Relaxed structures from a DFT study of an adlayer of RuCp on Ru(10-11)

They can include metastable forms and reference structures, such as a clean host or a free molecule. Learned potentials proposed many of the starting structures, and made any amorphous part.

A slab (C15H15Ru99), relaxed in rev-vdW-DF2 with the first 48 atoms held:
129
Lattice="12.7002 0 0 -2.2867 12.4927 0 0 0 27.5" pbc="T T F"
Ru -0.196 1.928 6
Ru 6.154 1.928 6
Ru 1.54 4.01 6
Ru 7.89 4.01 6
Ru 3.275 6.092 6
Ru 9.625 6.092 6
Ru -1.339 8.174 6
Ru 5.011 8.174 6
Ru 0.396 10.256 6
Ru 6.746 10.256 6
Ru 2.132 12.338 6
Ru 8.482 12.338 6
Ru 2.401 1.528 6.343
Ru 8.751 1.528 6.343
Ru 4.136 3.61 6.343
Ru 10.486 3.61 6.343
Ru -0.478 5.692 6.343
Ru 5.872 5.692 6.343
Ru 1.257 7.774 6.343
Ru 7.607 7.774 6.343
Ru 2.993 9.856 6.343
Ru 9.343 9.856 6.343
Ru -1.622 11.938 6.343
Ru 4.728 11.938 6.343
Ru 4.419 1.61 8.058
Ru 10.769 1.61 8.058
Ru -0.196 3.692 8.058
Ru 6.154 3.692 8.058
Ru 1.54 5.774 8.058
Ru 7.89 5.774 8.058
Ru 3.275 7.856 8.058
Ru 9.625 7.856 8.058
Ru -1.339 9.939 8.058
Ru 5.011 9.939 8.058
Ru 0.396 12.021 8.058
Ru 6.746 12.021 8.058
Ru 0.665 1.21 8.401
Ru 7.015 1.21 8.401
Ru 2.401 3.292 8.401
Ru 8.751 3.292 8.401
Ru 4.136 5.374 8.401
Ru 10.486 5.374 8.401
Ru -0.478 7.456 8.401
Ru 5.872 7.456 8.401
Ru 1.257 9.539 8.401
Ru 7.607 9.539 8.401
Ru 2.993 11.621 8.401
Ru 9.343 11.621 8.401
Ru 2.692 1.286 10.097
Ru 9.029 1.283 10.126
Ru -0.191 5.465 10.12
Ru 6.165 5.465 10.115
Ru 1.538 7.542 10.148
Ru 7.882 7.539 10.144
Ru 3.266 9.625 10.149
Ru 9.616 9.61 10.114
Ru 4.41 3.384 10.162
Ru 10.759 3.382 10.166
Ru -1.344 11.707 10.159
Ru 5.005 11.711 10.152
Ru 5.274 0.906 10.473
Ru 11.622 0.908 10.498
Ru 0.657 2.977 10.487
Ru 7.012 2.982 10.478
Ru 2.39 5.059 10.5
Ru 8.749 5.056 10.501
Ru 4.136 7.128 10.483
Ru 10.485 7.128 10.481
Ru -0.487 9.226 10.478
Ru 5.87 9.224 10.483
Ru 1.244 11.308 10.471
Ru 7.609 11.312 10.477
Ru 7.312 0.955 12.142
Ru -0.167 7.203 12.142
Ru 6.186 7.2 12.143
Ru 1.564 9.298 12.138
Ru 7.907 9.304 12.135
Ru 3.289 11.376 12.14
Ru 0.973 0.953 12.188
Ru 2.706 3.047 12.202
Ru 9.063 3.047 12.193
Ru 4.417 5.118 12.188
Ru 10.765 5.12 12.191
Ru 9.647 11.366 12.173
Ru 3.52 0.591 12.406
Ru 5.281 2.639 12.426
Ru 4.135 8.918 12.421
Ru 10.477 8.924 12.401
Ru -0.457 10.98 12.433
Ru 5.859 11 12.429
Ru 9.845 0.524 12.48
Ru 11.681 2.675 12.513
Ru 0.607 4.697 12.477
Ru 6.943 4.672 12.461
Ru 2.464 6.899 12.471
Ru 8.808 6.904 12.476
Ru 11.864 0.665 14.007
Ru 2.531 4.936 14.002
Ru 8.853 4.978 13.993
H -1.214 11.213 15.332
H 8.845 10.663 15.519
H 5.071 4.992 15.614
C -1.997 11.923 15.591
H 9.494 2.61 15.671
H 11.303 4.631 15.662
C 9.31 11.629 15.7
C 9.277 3.664 15.808
C 10.229 4.729 15.798
C 3.997 4.981 15.774
C 3.151 6.13 15.837
H 3.474 7.165 15.767
C 0.476 0.817 15.875
H 1.426 1.342 15.855
H 3.528 2.789 15.853
C 3.178 3.818 15.889
C 7.974 4.232 15.946
C 9.515 5.962 15.925
H 9.955 6.955 15.94
H 7.043 3.673 15.987
C 1.82 4.248 16.032
C 1.803 5.678 16.002
C 8.12 5.655 16.016
C 10.92 0.341 16.057
H 0.956 3.602 16.144
H 0.923 6.311 16.085
H 7.317 6.382 16.118
H 9.85 0.436 16.227
C 11.896 1.382 16.167
H 11.699 2.41 16.452

A slab (C15H15Ru99), relaxed in rev-vdW-DF2 with the first 48 atoms held:
129
Lattice="12.7002 0 0 -2.2867 12.4927 0 0 0 27.5" pbc="T T F"
Ru -0.196 1.928 6
Ru 6.154 1.928 6
Ru 1.54 4.01 6
Ru 7.89 4.01 6
Ru 3.275 6.092 6
Ru 9.625 6.092 6
Ru -1.339 8.174 6
Ru 5.011 8.174 6
Ru 0.396 10.256 6
Ru 6.746 10.256 6
Ru 2.132 12.338 6
Ru 8.482 12.338 6
Ru 2.401 1.528 6.343
Ru 8.751 1.528 6.343
Ru 4.136 3.61 6.343
Ru 10.486 3.61 6.343
Ru -0.478 5.692 6.343
Ru 5.872 5.692 6.343
Ru 1.257 7.774 6.343
Ru 7.607 7.774 6.343
Ru 2.993 9.856 6.343
Ru 9.343 9.856 6.343
Ru -1.622 11.938 6.343
Ru 4.728 11.938 6.343
Ru 4.419 1.61 8.058
Ru 10.769 1.61 8.058
Ru -0.196 3.692 8.058
Ru 6.154 3.692 8.058
Ru 1.54 5.774 8.058
Ru 7.89 5.774 8.058
Ru 3.275 7.856 8.058
Ru 9.625 7.856 8.058
Ru -1.339 9.939 8.058
Ru 5.011 9.939 8.058
Ru 0.396 12.021 8.058
Ru 6.746 12.021 8.058
Ru 0.665 1.21 8.401
Ru 7.015 1.21 8.401
Ru 2.401 3.292 8.401
Ru 8.751 3.292 8.401
Ru 4.136 5.374 8.401
Ru 10.486 5.374 8.401
Ru -0.478 7.456 8.401
Ru 5.872 7.456 8.401
Ru 1.257 9.539 8.401
Ru 7.607 9.539 8.401
Ru 2.993 11.621 8.401
Ru 9.343 11.621 8.401
Ru 2.694 1.303 10.122
Ru 9.044 1.299 10.119
Ru 4.413 3.375 10.149
Ru 10.764 3.363 10.118
Ru 6.143 5.467 10.149
Ru 1.548 7.544 10.122
Ru 7.888 7.543 10.15
Ru 3.272 9.612 10.123
Ru 9.617 9.607 10.122
Ru -0.206 5.462 10.163
Ru -1.351 11.712 10.161
Ru 5.004 11.712 10.163
Ru 5.273 0.896 10.496
Ru 11.623 0.898 10.49
Ru 0.659 2.972 10.481
Ru 7.014 2.97 10.485
Ru 2.389 5.059 10.479
Ru 8.755 5.058 10.486
Ru 4.131 7.143 10.472
Ru 10.482 7.143 10.495
Ru -0.49 9.224 10.479
Ru 5.868 9.232 10.479
Ru 1.252 11.313 10.479
Ru 7.608 11.308 10.481
Ru 2.717 3.03 12.141
Ru 9.067 3.029 12.142
Ru 4.429 5.136 12.14
Ru 6.161 7.212 12.14
Ru 1.56 9.286 12.138
Ru 7.923 9.275 12.141
Ru 0.942 0.957 12.185
Ru 7.294 0.957 12.188
Ru 10.786 5.144 12.188
Ru -0.175 7.199 12.193
Ru 3.302 11.37 12.196
Ru 9.642 11.393 12.184
Ru 0.689 4.728 12.424
Ru 7.001 4.75 12.416
Ru 2.39 6.846 12.419
Ru 4.111 8.909 12.419
Ru -0.472 10.981 12.42
Ru 5.885 10.965 12.425
Ru 3.484 0.521 12.477
Ru 9.829 0.513 12.473
Ru 5.332 2.722 12.482
Ru 11.679 2.733 12.474
Ru 8.699 6.761 12.484
Ru 10.528 8.969 12.477
Ru 5.42 0.748 14.001
Ru 11.754 0.781 14.005
Ru 10.662 7.026 14.001
H 1.577 0.478 15.607
H 7.94 0.681 15.638
H 11.142 4.543 15.626
H 10.294 10.866 15.599
H 0.38 6.43 15.685
H 4.086 10.968 15.723
C 0.503 0.524 15.766
C 6.864 0.667 15.785
C 10.991 5.609 15.778
C -0.686 6.605 15.8
C 10.021 11.906 15.76
C 3.749 11.997 15.822
C 6.023 1.816 15.912
H 6.35 2.853 15.909
H 8.756 5.779 15.937
C 9.729 6.264 15.926
C 8.695 12.402 15.949
C 4.67 1.363 16.035
C -0.266 1.714 15.957
H 0.131 2.724 16.007
C 9.973 7.67 16.047
C -1.313 7.88 15.968
H -0.798 8.836 16.025
H 1.526 11.77 16.042
H 7.792 11.799 15.991
C 2.392 12.424 15.978
C 11.058 1.334 16.073
H 3.795 1.997 16.15
H 10.221 2.008 16.235
H 9.213 8.437 16.176

A slab (C15H15Ru99), relaxed in rev-vdW-DF2 with the first 48 atoms held:
129
Lattice="12.7002 0 0 -2.2867 12.4927 0 0 0 27.5" pbc="T T F"
Ru -0.196 1.928 6
Ru 6.154 1.928 6
Ru 1.54 4.01 6
Ru 7.89 4.01 6
Ru 3.275 6.092 6
Ru 9.625 6.092 6
Ru -1.339 8.174 6
Ru 5.011 8.174 6
Ru 0.396 10.256 6
Ru 6.746 10.256 6
Ru 2.132 12.338 6
Ru 8.482 12.338 6
Ru 2.401 1.528 6.343
Ru 8.751 1.528 6.343
Ru 4.136 3.61 6.343
Ru 10.486 3.61 6.343
Ru -0.478 5.692 6.343
Ru 5.872 5.692 6.343
Ru 1.257 7.774 6.343
Ru 7.607 7.774 6.343
Ru 2.993 9.856 6.343
Ru 9.343 9.856 6.343
Ru -1.622 11.938 6.343
Ru 4.728 11.938 6.343
Ru 4.419 1.61 8.058
Ru 10.769 1.61 8.058
Ru -0.196 3.692 8.058
Ru 6.154 3.692 8.058
Ru 1.54 5.774 8.058
Ru 7.89 5.774 8.058
Ru 3.275 7.856 8.058
Ru 9.625 7.856 8.058
Ru -1.339 9.939 8.058
Ru 5.011 9.939 8.058
Ru 0.396 12.021 8.058
Ru 6.746 12.021 8.058
Ru 0.665 1.21 8.401
Ru 7.015 1.21 8.401
Ru 2.401 3.292 8.401
Ru 8.751 3.292 8.401
Ru 4.136 5.374 8.401
Ru 10.486 5.374 8.401
Ru -0.478 7.456 8.401
Ru 5.872 7.456 8.401
Ru 1.257 9.539 8.401
Ru 7.607 9.539 8.401
Ru 2.993 11.621 8.401
Ru 9.343 11.621 8.401
Ru 2.678 1.293 10.15
Ru 9.028 1.28 10.119
Ru 4.407 3.384 10.149
Ru -0.188 5.462 10.122
Ru 6.153 5.461 10.15
Ru 1.536 7.53 10.122
Ru 7.882 7.526 10.122
Ru -1.328 11.713 10.122
Ru 5.022 11.71 10.119
Ru 10.759 3.38 10.162
Ru 3.268 9.63 10.162
Ru 9.614 9.63 10.16
Ru 5.279 0.888 10.485
Ru 11.624 0.891 10.481
Ru 0.654 2.977 10.479
Ru 7.019 2.976 10.485
Ru 2.396 5.061 10.472
Ru 8.746 5.062 10.496
Ru 4.132 7.15 10.479
Ru 10.475 7.142 10.479
Ru -0.484 9.231 10.479
Ru 5.873 9.227 10.482
Ru 1.251 11.306 10.496
Ru 7.6 11.308 10.49
Ru 0.981 0.948 12.141
Ru 7.332 0.946 12.142
Ru 2.693 3.053 12.14
Ru 4.424 5.13 12.14
Ru -0.176 7.204 12.138
Ru 6.187 7.193 12.141
Ru 9.048 3.063 12.188
Ru 10.79 5.115 12.196
Ru 1.565 9.287 12.194
Ru 7.907 9.311 12.185
Ru 3.273 11.368 12.188
Ru 9.62 11.367 12.183
Ru 11.652 2.647 12.425
Ru 5.266 2.668 12.416
Ru 0.654 4.763 12.419
Ru 2.375 6.828 12.419
Ru 4.15 8.883 12.425
Ru 10.492 8.898 12.419
Ru 3.595 0.637 12.484
Ru 9.944 0.651 12.473
Ru 6.962 4.677 12.481
Ru 8.791 6.888 12.478
Ru -0.536 10.933 12.477
Ru 5.808 10.924 12.476
Ru 8.926 4.946 14.002
Ru 1.402 11.151 14.002
Ru 7.736 11.197 14.007
H 9.228 2.436 15.626
H 8.542 8.793 15.619
H 10.271 10.869 15.586
H 3.924 11.209 15.637
H 11.283 4.196 15.703
H 2.49 8.916 15.689
C 9.146 3.509 15.78
C 10.229 4.438 15.81
C 8.285 9.838 15.772
C 2.093 9.921 15.803
C 9.199 10.934 15.755
C 2.85 11.132 15.785
H 4.496 0.787 15.943
H 6.926 3.822 15.922
C 7.928 4.241 15.919
C 8.454 12.139 15.941
C 1.942 12.226 15.929
H 11.154 0.651 15.974
C 8.258 5.628 16.044
C 9.683 5.75 15.976
H 10.255 6.672 16.035
H -0.112 9.558 16.017
H 6.055 9.775 16.029
C 0.713 10.263 15.966
C 6.968 10.36 15.969
C 0.619 11.69 16.046
C 7.072 11.785 16.076
H 7.548 6.44 16.17
H -0.292 12.27 16.172
H 6.248 12.475 16.242

A slab (C20H20Ru100), relaxed in rev-vdW-DF2 with the first 48 atoms held:
140
Lattice="12.7002 0 0 -2.2867 12.4927 0 0 0 27.5" pbc="T T F"
Ru -0.196 1.928 6
Ru 6.154 1.928 6
Ru 1.54 4.01 6
Ru 7.89 4.01 6
Ru 3.275 6.092 6
Ru 9.625 6.092 6
Ru -1.339 8.174 6
Ru 5.011 8.174 6
Ru 0.396 10.256 6
Ru 6.746 10.256 6
Ru 2.132 12.338 6
Ru 8.482 12.338 6
Ru 2.401 1.528 6.343
Ru 8.751 1.528 6.343
Ru 4.136 3.61 6.343
Ru 10.486 3.61 6.343
Ru -0.478 5.692 6.343
Ru 5.872 5.692 6.343
Ru 1.257 7.774 6.343
Ru 7.607 7.774 6.343
Ru 2.993 9.856 6.343
Ru 9.343 9.856 6.343
Ru -1.622 11.938 6.343
Ru 4.728 11.938 6.343
Ru 4.419 1.61 8.058
Ru 10.769 1.61 8.058
Ru -0.196 3.692 8.058
Ru 6.154 3.692 8.058
Ru 1.54 5.774 8.058
Ru 7.89 5.774 8.058
Ru 3.275 7.856 8.058
Ru 9.625 7.856 8.058
Ru -1.339 9.939 8.058
Ru 5.011 9.939 8.058
Ru 0.396 12.021 8.058
Ru 6.746 12.021 8.058
Ru 0.665 1.21 8.401
Ru 7.015 1.21 8.401
Ru 2.401 3.292 8.401
Ru 8.751 3.292 8.401
Ru 4.136 5.374 8.401
Ru 10.486 5.374 8.401
Ru -0.478 7.456 8.401
Ru 5.872 7.456 8.401
Ru 1.257 9.539 8.401
Ru 7.607 9.539 8.401
Ru 2.993 11.621 8.401
Ru 9.343 11.621 8.401
Ru 4.431 3.382 10.12
Ru 10.781 3.382 10.12
Ru -0.201 5.443 10.121
Ru 6.149 5.443 10.121
Ru 3.287 9.628 10.121
Ru 9.638 9.628 10.121
Ru -1.344 11.69 10.12
Ru 5.006 11.69 10.12
Ru 2.671 1.303 10.16
Ru 9.021 1.303 10.16
Ru 1.527 7.549 10.161
Ru 7.877 7.549 10.161
Ru 5.277 0.896 10.48
Ru 11.627 0.896 10.48
Ru 0.659 2.98 10.489
Ru 7.009 2.98 10.489
Ru 2.396 5.058 10.481
Ru 8.747 5.058 10.481
Ru 4.134 7.143 10.481
Ru 10.484 7.143 10.481
Ru -0.485 9.226 10.488
Ru 5.865 9.226 10.488
Ru 1.253 11.305 10.48
Ru 7.603 11.305 10.48
Ru 4.454 5.11 12.14
Ru 10.804 5.11 12.14
Ru 3.31 11.356 12.139
Ru 9.66 11.356 12.139
Ru 0.963 0.981 12.183
Ru 7.313 0.981 12.183
Ru 2.679 3.041 12.184
Ru 9.029 3.041 12.184
Ru -0.181 7.228 12.185
Ru 6.169 7.228 12.185
Ru 1.537 9.287 12.183
Ru 7.887 9.287 12.183
Ru 3.557 0.564 12.417
Ru 9.907 0.564 12.418
Ru 2.414 6.81 12.418
Ru 8.764 6.81 12.418
Ru 5.22 2.603 12.476
Ru 11.57 2.603 12.476
Ru 0.708 4.807 12.477
Ru 7.058 4.807 12.477
Ru 4.077 8.849 12.477
Ru 10.428 8.849 12.477
Ru -0.436 11.054 12.476
Ru 5.914 11.054 12.476
Ru 0.804 2.855 14.008
Ru 7.154 2.855 14.008
Ru -0.335 9.108 14.008
Ru 6.015 9.107 14.008
H 7.992 0.449 15.595
H 1.65 0.451 15.594
H 3.321 2.579 15.623
H 9.671 2.57 15.622
H 0.383 6.678 15.618
H 6.736 6.678 15.617
H 2.192 8.693 15.569
H 8.542 8.695 15.57
C 1.125 8.794 15.748
C 7.474 8.795 15.748
C 1.364 1.486 15.761
C 7.71 1.485 15.762
C 2.246 2.609 15.776
C 8.596 2.604 15.776
C 0.171 7.733 15.774
C 6.522 7.732 15.773
C 0.03 1.966 15.946
C 6.378 1.97 15.946
C 0.424 10.026 15.938
C 6.772 10.025 15.939
H 5.48 1.358 15.981
H 11.835 1.351 15.979
C 1.461 3.787 15.97
C 7.816 3.786 15.969
H 1.846 4.802 16.028
H 8.205 4.799 16.026
H 4.297 7.744 16.046
H 10.646 7.748 16.047
C -1.123 8.303 15.978
C 5.228 8.3 15.977
H 0.877 11.014 15.966
H 7.223 11.014 15.968
C 0.088 3.391 16.076
C 6.441 3.395 16.076
C -0.969 9.724 16.081
C 5.379 9.721 16.081
H 5.597 4.062 16.234
H 11.942 4.055 16.235
H -1.767 10.443 16.246
H 4.58 10.44 16.246

A slab (C20H20Ru100), relaxed in rev-vdW-DF2 with the first 48 atoms held:
140
Lattice="12.7002 0 0 -2.2867 12.4927 0 0 0 27.5" pbc="T T F"
Ru -0.196 1.928 6
Ru 6.154 1.928 6
Ru 1.54 4.01 6
Ru 7.89 4.01 6
Ru 3.275 6.092 6
Ru 9.625 6.092 6
Ru -1.339 8.174 6
Ru 5.011 8.174 6
Ru 0.396 10.256 6
Ru 6.746 10.256 6
Ru 2.132 12.338 6
Ru 8.482 12.338 6
Ru 2.401 1.528 6.343
Ru 8.751 1.528 6.343
Ru 4.136 3.61 6.343
Ru 10.486 3.61 6.343
Ru -0.478 5.692 6.343
Ru 5.872 5.692 6.343
Ru 1.257 7.774 6.343
Ru 7.607 7.774 6.343
Ru 2.993 9.856 6.343
Ru 9.343 9.856 6.343
Ru -1.622 11.938 6.343
Ru 4.728 11.938 6.343
Ru 4.419 1.61 8.058
Ru 10.769 1.61 8.058
Ru -0.196 3.692 8.058
Ru 6.154 3.692 8.058
Ru 1.54 5.774 8.058
Ru 7.89 5.774 8.058
Ru 3.275 7.856 8.058
Ru 9.625 7.856 8.058
Ru -1.339 9.939 8.058
Ru 5.011 9.939 8.058
Ru 0.396 12.021 8.058
Ru 6.746 12.021 8.058
Ru 0.665 1.21 8.401
Ru 7.015 1.21 8.401
Ru 2.401 3.292 8.401
Ru 8.751 3.292 8.401
Ru 4.136 5.374 8.401
Ru 10.486 5.374 8.401
Ru -0.478 7.456 8.401
Ru 5.872 7.456 8.401
Ru 1.257 9.539 8.401
Ru 7.607 9.539 8.401
Ru 2.993 11.621 8.401
Ru 9.343 11.621 8.401
Ru 2.673 1.281 10.118
Ru 9.023 1.281 10.118
Ru 6.163 5.45 10.096
Ru -0.187 5.45 10.097
Ru 3.28 9.628 10.114
Ru 9.631 9.628 10.114
Ru -1.344 11.703 10.144
Ru 5.006 11.703 10.144
Ru 4.414 3.384 10.157
Ru 10.764 3.384 10.158
Ru 1.529 7.545 10.166
Ru 7.879 7.545 10.165
Ru 5.274 0.9 10.476
Ru 11.624 0.9 10.476
Ru 0.661 2.984 10.472
Ru 7.011 2.983 10.472
Ru 2.392 5.072 10.494
Ru 8.742 5.072 10.494
Ru 4.132 7.136 10.488
Ru 10.482 7.135 10.488
Ru -0.483 9.216 10.504
Ru 5.866 9.215 10.504
Ru 1.255 11.291 10.478
Ru 7.606 11.291 10.477
Ru 0.972 0.972 12.133
Ru 7.322 0.972 12.133
Ru 3.304 11.368 12.138
Ru 9.654 11.368 12.138
Ru 2.71 3.043 12.171
Ru 9.06 3.043 12.17
Ru 4.42 5.112 12.186
Ru 10.77 5.111 12.188
Ru -0.168 7.214 12.201
Ru 6.183 7.214 12.203
Ru 1.542 9.285 12.188
Ru 7.892 9.286 12.186
Ru 3.535 0.592 12.404
Ru 9.886 0.592 12.403
Ru 5.295 2.649 12.424
Ru 11.645 2.649 12.425
Ru 0.603 4.69 12.468
Ru 6.952 4.689 12.466
Ru 2.453 6.842 12.512
Ru 8.803 6.841 12.514
Ru 4.08 8.858 12.468
Ru 10.428 8.857 12.464
Ru -0.42 11.069 12.468
Ru 5.93 11.069 12.466
Ru 2.565 4.849 14.018
Ru 8.913 4.849 14.019
Ru -0.347 9.138 13.993
Ru 6.007 9.134 13.994
H 3.625 2.337 15.328
H 9.884 2.296 15.32
C 3.245 3.317 15.605
C 9.53 3.285 15.601
H 11.418 4.488 15.649
H 5.097 4.576 15.619
H 8.116 7.861 15.646
H 7.311 2.99 15.741
H 1.783 7.909 15.651
H 1.599 10.612 15.721
H 8.04 10.57 15.656
H 1.037 2.959 15.773
C 1.874 3.65 15.83
C 8.167 3.655 15.814
C 10.339 4.445 15.779
C 4.022 4.502 15.765
C 0.874 8.484 15.799
C 7.234 8.475 15.796
C 0.775 9.91 15.825
C 7.191 9.904 15.791
H -0.711 6.895 15.898
C -0.444 7.947 15.927
C 5.829 10.305 15.941
H 5.591 6.953 15.966
C 5.898 7.994 15.958
C -1.36 9.04 16.024
C 5.027 9.125 16.043
C -0.605 10.254 15.961
H -1.012 11.261 15.996
H 5.463 11.329 15.959
C 1.807 5.043 16.145
C 8.136 5.048 16.138
C 9.48 5.537 16.114
C 3.135 5.571 16.101
H 10.261 8.97 16.128
H 3.947 9.101 16.167
H 3.422 6.596 16.316
H 9.796 6.55 16.344
H 0.912 5.598 16.408
H 7.255 5.626 16.395

A slab (C20H20Ru100), relaxed in rev-vdW-DF2 with the first 48 atoms held:
140
Lattice="12.7002 0 0 -2.2867 12.4927 0 0 0 27.5" pbc="T T F"
Ru -0.196 1.928 6
Ru 6.154 1.928 6
Ru 1.54 4.01 6
Ru 7.89 4.01 6
Ru 3.275 6.092 6
Ru 9.625 6.092 6
Ru -1.339 8.174 6
Ru 5.011 8.174 6
Ru 0.396 10.256 6
Ru 6.746 10.256 6
Ru 2.132 12.338 6
Ru 8.482 12.338 6
Ru 2.401 1.528 6.343
Ru 8.751 1.528 6.343
Ru 4.136 3.61 6.343
Ru 10.486 3.61 6.343
Ru -0.478 5.692 6.343
Ru 5.872 5.692 6.343
Ru 1.257 7.774 6.343
Ru 7.607 7.774 6.343
Ru 2.993 9.856 6.343
Ru 9.343 9.856 6.343
Ru -1.622 11.938 6.343
Ru 4.728 11.938 6.343
Ru 4.419 1.61 8.058
Ru 10.769 1.61 8.058
Ru -0.196 3.692 8.058
Ru 6.154 3.692 8.058
Ru 1.54 5.774 8.058
Ru 7.89 5.774 8.058
Ru 3.275 7.856 8.058
Ru 9.625 7.856 8.058
Ru -1.339 9.939 8.058
Ru 5.011 9.939 8.058
Ru 0.396 12.021 8.058
Ru 6.746 12.021 8.058
Ru 0.665 1.21 8.401
Ru 7.015 1.21 8.401
Ru 2.401 3.292 8.401
Ru 8.751 3.292 8.401
Ru 4.136 5.374 8.401
Ru 10.486 5.374 8.401
Ru -0.478 7.456 8.401
Ru 5.872 7.456 8.401
Ru 1.257 9.539 8.401
Ru 7.607 9.539 8.401
Ru 2.993 11.621 8.401
Ru 9.343 11.621 8.401
Ru 2.695 1.3 10.12
Ru 9.045 1.3 10.122
Ru 4.415 3.361 10.121
Ru 10.764 3.361 10.12
Ru 1.552 7.546 10.121
Ru 7.902 7.547 10.12
Ru 3.271 9.607 10.12
Ru 9.621 9.608 10.121
Ru -0.208 5.467 10.16
Ru 6.142 5.467 10.161
Ru -1.351 11.714 10.161
Ru 4.999 11.714 10.161
Ru 5.273 0.897 10.489
Ru 11.623 0.898 10.489
Ru 0.661 2.976 10.48
Ru 7.011 2.977 10.48
Ru 2.399 5.061 10.481
Ru 8.749 5.061 10.481
Ru 4.13 7.144 10.489
Ru 10.48 7.144 10.488
Ru -0.482 9.223 10.481
Ru 5.868 9.223 10.481
Ru 1.256 11.307 10.481
Ru 7.606 11.307 10.482
Ru 2.718 3.028 12.139
Ru 9.068 3.028 12.139
Ru 1.575 9.275 12.139
Ru 7.925 9.274 12.14
Ru 0.946 0.958 12.183
Ru 7.294 0.961 12.183
Ru 4.433 5.146 12.185
Ru 10.786 5.146 12.185
Ru -0.199 7.206 12.183
Ru 6.152 7.205 12.184
Ru 3.293 11.392 12.186
Ru 9.64 11.393 12.185
Ru 0.678 4.729 12.418
Ru 7.028 4.729 12.418
Ru -0.466 10.975 12.418
Ru 5.885 10.976 12.418
Ru 3.488 0.521 12.48
Ru 9.836 0.521 12.477
Ru 5.323 2.726 12.474
Ru 11.672 2.725 12.477
Ru 2.342 6.767 12.476
Ru 8.694 6.768 12.479
Ru 4.179 8.971 12.477
Ru 10.529 8.972 12.475
Ru 5.418 0.769 14.009
Ru 11.78 0.781 14.009
Ru 4.283 7.028 14.009
Ru 10.626 7.018 14.009
H 1.583 0.233 15.571
H 7.97 0.708 15.595
H 4.904 4.583 15.636
H 11.625 4.684 15.61
H 6.784 6.532 15.593
H 0.472 6.905 15.599
H 10.075 10.819 15.638
H 4.176 10.951 15.613
C 0.523 0.398 15.748
C 6.897 0.657 15.764
C 4.729 5.645 15.785
C 11.281 5.703 15.768
C 5.719 6.673 15.761
C -0.602 6.873 15.766
C 9.924 11.885 15.785
C 3.815 11.964 15.769
C -0.107 1.669 15.93
H 0.399 2.63 15.948
C 5.059 7.928 15.94
C 10.952 0.035 15.988
C 6.03 1.775 15.954
H 6.341 2.815 15.997
H 9.064 5.446 16.014
H 2.503 5.737 16.044
C 9.924 6.109 15.964
C 3.454 6.259 15.979
C -1.449 8.007 15.956
H 5.545 8.9 15.967
H -1.12 9.042 16.001
H 1.603 11.667 16.02
C 2.451 12.346 15.967
C 4.691 1.281 16.081
C 11.186 1.446 16.079
C 9.903 7.537 16.081
C 3.656 7.674 16.076
H 7.704 12.027 16.064
H 3.799 1.882 16.244
H 10.43 2.211 16.241
H 9.023 8.153 16.243
H 2.883 8.422 16.232
